Relaxed crystal structures

TiNb2B2 (P4/mbm), relaxed in PBE:
{"group": "P4/mbm", "cell": {"a": 6.132, "c": 3.281}, "sites": [["Ti", "2a", 0, 0, 0], ["Nb", "4h", 0.179, 0.679, 0.5], ["B", "4g", 0.3947, 0.8947, 0]]}

TiMoB2 (Amm2), relaxed in PBE:
{"group": "Amm2", "cell": {"a": 3.081, "b": 3.177, "c": 8.446}, "sites": [["Ti", "2a", 0, 0, 0.146], ["Mo", "2b", 0.5, 0, 0.8531], ["B", "2a", 0, 0, 0.4396], ["B", "2b", 0.5, 0, 0.5577]]}

ScTcB2 (Amm2), relaxed in PBE:
{"group": "Amm2", "cell": {"a": 3.103, "b": 3.162, "c": 8.973}, "sites": [["Sc", "2a", 0, 0, 0.146], ["Tc", "2b", 0.5, 0, 0.8559], ["B", "2a", 0, 0, 0.4364], ["B", "2b", 0.5, 0, 0.5352]]}

TiMoB2 (Pmc21), relaxed in PBE:
{"group": "Pmc2_1", "cell": {"a": 3.087, "b": 4.525, "c": 5.931}, "sites": [["Ti", "2a", 0, 0.8689, 0.174], ["Mo", "2b", 0.5, 0.6257, 0.826], ["B", "2a", 0, 0.3483, 0.0332], ["B", "2b", 0.5, 0.1447, 0.9699]]}
